Relaxed structures: P4/mbm Hf3Ge2(100) on Fm-3m Au(100)

4 cells of Hf3Ge2(100) on 13 of Au(100), with [012] along [015]; the film is strained by +4.6% and +0.6% in the plane and −1.2% along its normal. The learned potential PET-MAD placed the film on the substrate, for up to three pairs of terminations. DFT then relaxed up to 6 Å on each side of the interface, with the rest of the substrate held and the rest of the film rigid, and the same atoms of each slab alone.

The interface (78 Au, 32 Ge and 48 Hf atoms), relaxed in r2SCAN+rVV10:
158
Lattice="-8.722 -5.8147 0 5.8147 -8.722 0 0 0 38.4" pbc="T T F"
Au -1.451 -13.089 6.722
Au -4.358 -10.182 6.722
Au -1.451 -10.182 6.722
Au 1.456 -10.182 6.722
Au -7.266 -7.274 6.722
Au -4.358 -7.274 6.722
Au -1.451 -7.274 6.722
Au 1.456 -7.274 6.722
Au 4.364 -7.274 6.722
Au -4.358 -4.367 6.722
Au -1.451 -4.367 6.722
Au 1.456 -4.367 6.722
Au -1.451 -1.46 6.722
Au -2.906 -11.637 8.759
Au 0.001 -11.637 8.759
Au -5.814 -8.729 8.759
Au -2.906 -8.729 8.759
Au 0.001 -8.729 8.759
Au 2.908 -8.729 8.759
Au -5.814 -5.822 8.759
Au -2.906 -5.822 8.759
Au 0.001 -5.822 8.759
Au 2.908 -5.822 8.759
Au -2.906 -2.915 8.759
Au 0.001 -2.915 8.759
Au 0.001 -0.007 8.759
Au -1.447 -13.08 10.827
Au -4.354 -10.173 10.827
Au -1.447 -10.173 10.827
Au 1.46 -10.173 10.827
Au -7.262 -7.265 10.827
Au -4.354 -7.265 10.827
Au -1.447 -7.265 10.827
Au 1.46 -7.265 10.827
Au 4.368 -7.265 10.827
Au -4.354 -4.358 10.827
Au -1.447 -4.358 10.827
Au 1.46 -4.358 10.827
Au -1.447 -1.451 10.827
Au -2.835 -11.766 12.796
Au -2.888 -8.876 12.797
Au -5.903 -8.686 12.761
Au -2.976 -5.836 12.841
Au -2.866 -2.725 12.819
Au 0.114 -11.634 12.921
Au 0.065 -8.727 12.903
Au 2.854 -8.511 12.909
Au -5.803 -5.84 12.944
Au -0.044 -5.738 12.922
Au 2.82 -5.685 12.943
Au 0.046 -0.088 12.887
Au -0.004 -2.887 13.183
Au -1.584 -7.462 14.748
Au -1.43 -13.025 14.839
Au -4.393 -7.665 14.823
Au -1.892 -4.267 14.827
Au -3.974 -10.564 14.885
Au 4.248 -9.524 14.97
Au -1.109 -10.351 15.152
Au 1.726 -10.985 15.28
Au 2.198 -3.741 15.28
Au 3.035 -6.927 15.38
Au -4.542 -4.966 15.473
Au -7.094 -6.858 15.733
Au 0.358 -5.629 15.727
Au 0.816 -8.442 15.792
Au -0.469 -2.669 16.575
Au -3.269 -13.295 16.811
Au -2.808 -9.195 16.994
Au -2.097 -6.099 17.065
Au -4.818 -11.069 17.535
Au -4.569 -7.139 17.491
Au 3.364 -9.203 17.607
Au -2.992 -3.511 17.59
Au 0.489 -10.346 17.794
Au -6.256 -4.881 17.753
Au 1.444 -6.74 17.958
Au 1.951 -3.054 17.95
Hf -1.958 -11.451 18.453
Hf 0.365 -0.793 18.512
Hf -0.965 -8.055 18.572
Hf -0.335 -4.571 18.559
Ge -4.852 -3.495 19.538
Ge 1.736 -8.692 19.64
Hf -3.919 -9.286 19.712
Hf 4.125 -7.213 19.717
Ge -5.669 -7.073 19.702
Hf -3.132 -5.721 19.719
Ge 2.402 -4.967 19.666
Hf -2.309 -2.155 19.916
Hf -0.234 -10.11 20.882
Hf 0.541 -6.519 20.931
Hf -6.806 -4.928 20.853
Hf 1.202 -2.847 20.918
Ge -2.78 -11.438 21.08
Ge -2.008 -7.848 21.112
Ge -0.523 -0.542 21.141
Ge -1.26 -4.299 21.16
Hf 2.642 -8.771 22.141
Hf -4.641 -7.305 22.131
Hf 3.35 -5.147 22.128
Hf -3.944 -3.717 22.1
Ge -0.798 -11.871 23.018
Ge -0.058 -8.256 23.034
Ge -7.323 -6.779 23.015
Ge 0.673 -4.61 23.037
Hf -3.338 -13.231 23.275
Hf -2.62 -9.616 23.269
Hf -1.883 -6.008 23.299
Hf -1.162 -2.358 23.274
Hf 1.052 -10.352 24.414
Hf -6.216 -8.899 24.414
Hf 1.779 -6.718 24.414
Hf -5.49 -5.264 24.414
Ge -4.423 -11.15 24.698
Ge 3.572 -8.969 24.698
Ge -3.696 -7.516 24.698
Ge -2.97 -3.881 24.698
Hf -1.753 -11.685 25.619
Hf -1.026 -8.051 25.619
Hf -0.299 -4.417 25.619
Hf 0.427 -0.783 25.619
Ge 1.647 -8.58 26.543
Ge -5.622 -7.126 26.543
Ge 2.373 -4.946 26.543
Ge -4.895 -3.492 26.543
Hf -3.825 -9.378 26.822
Hf 4.17 -7.197 26.822
Hf -3.099 -5.744 26.822
Hf -2.372 -2.109 26.822
Hf -0.19 -10.106 27.978
Hf 0.537 -6.472 27.978
Hf -6.731 -5.018 27.978
Hf 1.264 -2.838 27.978
Ge -2.703 -11.492 28.216
Ge -1.976 -7.858 28.216
Ge -1.25 -4.224 28.216
Ge -0.523 -0.59 28.216
Hf 2.614 -8.778 29.065
Hf -4.654 -7.325 29.065
Hf 3.341 -5.144 29.065
Hf -3.928 -3.691 29.065
Ge -0.797 -11.876 30.179
Ge -0.07 -8.242 30.179
Ge -7.339 -6.788 30.179
Ge 0.657 -4.608 30.179
Hf -3.407 -13.242 30.318
Hf -2.68 -9.608 30.318
Hf -1.953 -5.974 30.318
Hf -1.226 -2.34 30.318
Hf 1.246 -10.396 31.248
Hf -6.022 -8.943 31.248
Hf 1.973 -6.762 31.248
Hf -5.296 -5.308 31.248
Ge -4.504 -11.135 31.677
Ge 3.491 -8.955 31.677
Ge -3.777 -7.501 31.677
Ge -3.05 -3.867 31.677

The strained slab of P4/mbm Hf3Ge2(100) alone (32 Ge and 48 Hf atoms), relaxed in r2SCAN+rVV10:
80
Lattice="-8.722 -5.8147 0 5.8147 -8.722 0 0 0 26.88" pbc="T T F"
Hf -1.744 -11.772 6.968
Hf -0.977 -7.941 6.967
Hf -8.246 -6.488 6.967
Hf -0.29 -4.503 6.968
Ge 1.681 -8.574 7.639
Ge -5.587 -7.12 7.639
Ge 2.408 -4.941 7.638
Ge -4.86 -3.487 7.638
Hf -3.798 -9.369 8.029
Hf 4.201 -7.19 8.028
Hf -3.067 -5.736 8.029
Hf -2.344 -2.101 8.03
Hf -0.174 -10.094 9.12
Hf 1.28 -2.825 9.12
Hf 0.563 -6.461 9.161
Hf -6.705 -5.008 9.162
Ge -2.703 -11.478 9.426
Ge -1.976 -7.844 9.426
Ge -1.25 -4.209 9.426
Ge -0.522 -0.575 9.426
Hf 2.63 -8.768 10.314
Hf -4.638 -7.314 10.314
Hf 3.358 -5.126 10.314
Hf -3.91 -3.673 10.314
Ge -0.77 -11.858 11.265
Ge -0.045 -8.234 11.265
Ge -7.314 -6.78 11.265
Ge 0.684 -4.59 11.265
Hf -3.326 -13.243 11.548
Hf -2.597 -9.609 11.545
Hf -1.872 -5.975 11.547
Hf -1.143 -2.341 11.545
Hf 1.06 -10.338 12.649
Hf -6.209 -8.885 12.649
Hf 1.786 -6.704 12.649
Hf -5.482 -5.25 12.649
Ge -4.416 -11.136 12.933
Ge 3.58 -8.955 12.933
Ge -3.689 -7.502 12.933
Ge -2.962 -3.867 12.933
Hf -1.745 -11.671 13.854
Hf -1.019 -8.037 13.854
Hf -0.292 -4.403 13.854
Hf 0.435 -0.769 13.854
Ge 1.654 -8.566 14.778
Ge -5.614 -7.112 14.778
Ge 2.381 -4.932 14.778
Ge -4.887 -3.478 14.778
Hf -3.818 -9.364 15.057
Hf 4.178 -7.183 15.057
Hf -3.091 -5.73 15.057
Hf -2.364 -2.095 15.057
Hf -0.182 -10.092 16.213
Hf 0.545 -6.458 16.213
Hf -6.724 -5.004 16.213
Hf 1.271 -2.824 16.213
Ge -2.695 -11.479 16.452
Ge -1.969 -7.844 16.452
Ge -1.242 -4.21 16.452
Ge -0.515 -0.576 16.452
Hf 2.622 -8.764 17.3
Hf -4.647 -7.311 17.3
Hf 3.348 -5.13 17.3
Hf -3.92 -3.677 17.3
Ge -0.789 -11.862 18.414
Ge -0.062 -8.228 18.414
Ge -7.331 -6.774 18.414
Ge 0.664 -4.594 18.414
Hf -3.399 -13.228 18.553
Hf -2.672 -9.594 18.553
Hf -1.945 -5.96 18.553
Hf -1.218 -2.326 18.553
Hf 1.254 -10.382 19.483
Hf -6.015 -8.929 19.483
Hf 1.98 -6.748 19.483
Hf -5.288 -5.294 19.483
Ge -4.496 -11.121 19.912
Ge 3.499 -8.941 19.912
Ge -3.769 -7.487 19.912
Ge -3.043 -3.853 19.912

The interface (78 Au, 32 Ge and 48 Hf atoms), relaxed in r2SCAN+rVV10:
158
Lattice="-8.722 -5.8147 0 5.8147 -8.722 0 0 0 38.4" pbc="T T F"
Au -1.451 -13.089 6.657
Au -4.358 -10.182 6.657
Au -1.451 -10.182 6.657
Au 1.456 -10.182 6.657
Au -7.266 -7.274 6.657
Au -4.358 -7.274 6.657
Au -1.451 -7.274 6.657
Au 1.456 -7.274 6.657
Au 4.364 -7.274 6.657
Au -4.358 -4.367 6.657
Au -1.451 -4.367 6.657
Au 1.456 -4.367 6.657
Au -1.451 -1.46 6.657
Au -2.906 -11.637 8.694
Au 0.001 -11.637 8.694
Au -5.814 -8.729 8.694
Au -2.906 -8.729 8.694
Au 0.001 -8.729 8.694
Au 2.908 -8.729 8.694
Au -5.814 -5.822 8.694
Au -2.906 -5.822 8.694
Au 0.001 -5.822 8.694
Au 2.908 -5.822 8.694
Au -2.906 -2.915 8.694
Au 0.001 -2.915 8.694
Au 0.001 -0.007 8.694
Au -1.447 -13.08 10.762
Au -4.354 -10.173 10.762
Au -1.447 -10.173 10.762
Au 1.46 -10.173 10.762
Au -7.262 -7.265 10.762
Au -4.354 -7.265 10.762
Au -1.447 -7.265 10.762
Au 1.46 -7.265 10.762
Au 4.368 -7.265 10.762
Au -4.354 -4.358 10.762
Au -1.447 -4.358 10.762
Au 1.46 -4.358 10.762
Au -1.447 -1.451 10.762
Au -2.922 -11.648 12.755
Au 0.046 -11.64 12.766
Au -2.958 -8.684 12.759
Au 2.971 -8.7 12.812
Au 0.067 -8.639 12.816
Au -8.702 -5.832 12.799
Au -5.841 -5.817 12.833
Au -2.953 -5.821 12.781
Au 0.028 -2.96 12.829
Au -2.892 -2.876 12.785
Au -5.827 -8.695 12.859
Au 0.049 -5.846 12.912
Au 2.916 -5.789 12.873
Au -1.421 -10.153 14.583
Au -1.559 -4.377 14.718
Au -1.401 -13.057 14.87
Au 1.491 -10.223 14.879
Au -4.296 -10.098 14.886
Au -7.349 -7.289 14.903
Au -1.78 -7.309 14.901
Au 4.494 -7.143 14.937
Au -4.418 -4.275 14.89
Au -1.453 -1.41 14.852
Au 1.764 -7.4 14.97
Au -4.56 -7.104 15.025
Au 1.662 -4.339 15.007
Au -0.006 -5.98 16.49
Au -0.228 -8.853 16.654
Au -2.432 -11.285 16.802
Au -0.253 -3.158 16.826
Au -2.839 -14.455 16.895
Au -2.925 -5.194 17.028
Au -3.77 -8.619 17.149
Au 2.924 -9.912 17.216
Au -5.802 -4.923 17.354
Au -6.405 -7.594 17.535
Au 2.082 -4.525 18.074
Au 0.536 -11.084 18.164
Au 1.635 -7.487 18.166
Ge -2.342 -3.206 18.714
Ge -3.923 -10.663 18.754
Ge 4.186 -8.188 18.769
Ge -3.083 -6.884 18.845
Hf -2.052 -12.757 19.135
Hf -1.537 -9.16 19.059
Hf -0.695 -5.426 19.076
Hf -0.008 -1.744 19.18
Hf -5.036 -8.419 20.033
Hf -4.328 -4.72 19.975
Hf 2.323 -9.779 20.129
Hf 3.008 -6.199 20.248
Ge 0.338 -7.585 20.471
Ge -6.824 -6.129 20.484
Ge 1.085 -3.927 20.51
Ge -0.37 -11.148 20.564
Hf -1.557 -3.405 21.33
Hf -3.004 -10.643 21.356
Hf 5.014 -8.473 21.378
Hf -2.247 -7.037 21.36
Ge -4.932 -6.494 22.227
Ge -4.206 -2.864 22.226
Ge -5.668 -10.1 22.27
Ge 2.325 -7.954 22.285
Hf -0.919 -12.971 22.564
Hf -0.196 -9.316 22.579
Hf 0.524 -5.708 22.558
Hf 1.252 -2.056 22.564
Hf 3.414 -10.063 23.648
Hf -3.135 -4.966 23.64
Hf -3.848 -8.583 23.653
Hf 4.147 -6.409 23.652
Ge -2.034 -10.852 23.939
Ge -1.307 -7.217 23.939
Ge -8.576 -5.764 23.939
Ge -0.58 -3.583 23.939
Hf 0.636 -11.387 24.86
Hf 1.363 -7.753 24.86
Hf -5.905 -6.299 24.86
Hf 2.09 -4.119 24.86
Ge -3.96 -10.463 25.784
Ge 4.036 -8.282 25.784
Ge -3.233 -6.828 25.784
Ge -2.506 -3.194 25.784
Hf -2.163 -12.714 26.063
Hf -1.436 -9.08 26.063
Hf -0.709 -5.446 26.063
Hf 0.017 -1.811 26.063
Hf 2.191 -9.805 27.145
Hf -5.077 -8.351 27.145
Hf 2.918 -6.171 27.145
Hf -4.351 -4.717 27.145
Ge -0.329 -11.191 27.432
Ge 0.398 -7.557 27.432
Ge -6.87 -6.103 27.432
Ge 1.125 -3.923 27.432
Hf -3 -10.661 28.369
Hf 4.995 -8.48 28.369
Hf -2.273 -7.027 28.369
Hf -1.546 -3.392 28.369
Ge -5.65 -10.128 29.275
Ge 2.345 -7.948 29.275
Ge -4.924 -6.494 29.275
Ge -4.197 -2.86 29.275
Hf -0.924 -12.964 29.564
Hf -0.197 -9.329 29.564
Hf 0.53 -5.695 29.564
Hf 1.257 -2.061 29.564
Hf 3.453 -10.06 30.656
Hf -3.816 -8.607 30.656
Hf 4.179 -6.426 30.656
Hf -3.089 -4.973 30.656
Ge -2.067 -10.845 30.991
Ge -1.34 -7.211 30.991
Ge -8.609 -5.757 30.991
Ge -0.613 -3.576 30.991
Hf 0.592 -11.38 31.744
Hf 1.318 -7.745 31.744
Hf -5.95 -6.292 31.744
Hf 2.045 -4.111 31.744

The strained slab of P4/mbm Hf3Ge2(100) alone (32 Ge and 48 Hf atoms), relaxed in r2SCAN+rVV10:
80
Lattice="-8.722 -5.8147 0 5.8147 -8.722 0 0 0 26.88" pbc="T T F"
Ge -3.892 -10.472 6.918
Ge 4.104 -8.291 6.918
Ge -3.165 -6.838 6.918
Ge -2.438 -3.203 6.918
Hf -2.395 -12.661 7.393
Hf -1.668 -9.027 7.393
Hf -0.941 -5.393 7.393
Hf -0.215 -1.758 7.393
Hf 2.311 -9.822 8.302
Hf -4.957 -8.369 8.302
Hf 3.038 -6.188 8.302
Hf -4.231 -4.734 8.302
Ge -0.321 -11.186 8.453
Ge 0.405 -7.552 8.453
Ge -6.863 -6.098 8.453
Ge 1.132 -3.917 8.453
Hf -3.003 -10.649 9.565
Hf 4.992 -8.468 9.565
Hf -2.276 -7.015 9.565
Hf -1.549 -3.381 9.565
Ge -5.684 -10.113 10.408
Ge 2.312 -7.932 10.409
Ge -4.957 -6.479 10.408
Ge -4.23 -2.845 10.408
Hf -0.947 -12.951 10.653
Hf -0.22 -9.316 10.653
Hf 0.507 -5.682 10.653
Hf 1.234 -2.048 10.653
Hf 3.406 -10.04 11.823
Hf -3.863 -8.587 11.823
Hf 4.132 -6.406 11.823
Hf -3.136 -4.953 11.823
Ge -2.021 -10.846 12.101
Ge -1.294 -7.212 12.101
Ge -8.562 -5.758 12.101
Ge -0.567 -3.578 12.101
Hf 0.649 -11.381 13.022
Hf 1.376 -7.747 13.022
Hf -5.892 -6.294 13.022
Hf 2.103 -4.113 13.022
Ge -3.946 -10.457 13.946
Ge 4.049 -8.276 13.946
Ge -3.219 -6.823 13.946
Ge -2.493 -3.188 13.946
Hf -2.15 -12.708 14.225
Hf -1.423 -9.074 14.225
Hf -0.696 -5.44 14.225
Hf 0.031 -1.806 14.225
Hf 2.204 -9.799 15.307
Hf -5.064 -8.345 15.307
Hf 2.931 -6.165 15.307
Hf -4.337 -4.711 15.307
Ge -0.315 -11.185 15.594
Ge 0.412 -7.551 15.594
Ge -6.857 -6.098 15.594
Ge 1.138 -3.917 15.594
Hf -2.986 -10.655 16.531
Hf 5.009 -8.474 16.531
Hf -2.26 -7.021 16.531
Hf -1.533 -3.386 16.531
Ge -5.637 -10.123 17.437
Ge 2.358 -7.942 17.437
Ge -4.91 -6.489 17.437
Ge -4.184 -2.854 17.437
Hf -0.91 -12.958 17.727
Hf -0.183 -9.324 17.727
Hf 0.543 -5.689 17.727
Hf 1.27 -2.055 17.727
Hf 3.466 -10.055 18.818
Hf -3.802 -8.601 18.818
Hf 4.193 -6.42 18.818
Hf -3.076 -4.967 18.818
Ge -2.054 -10.839 19.153
Ge -1.327 -7.205 19.153
Ge -8.595 -5.751 19.153
Ge -0.6 -3.571 19.153
Hf 0.605 -11.374 19.906
Hf 1.332 -7.739 19.906
Hf -5.937 -6.286 19.906
Hf 2.058 -4.105 19.906
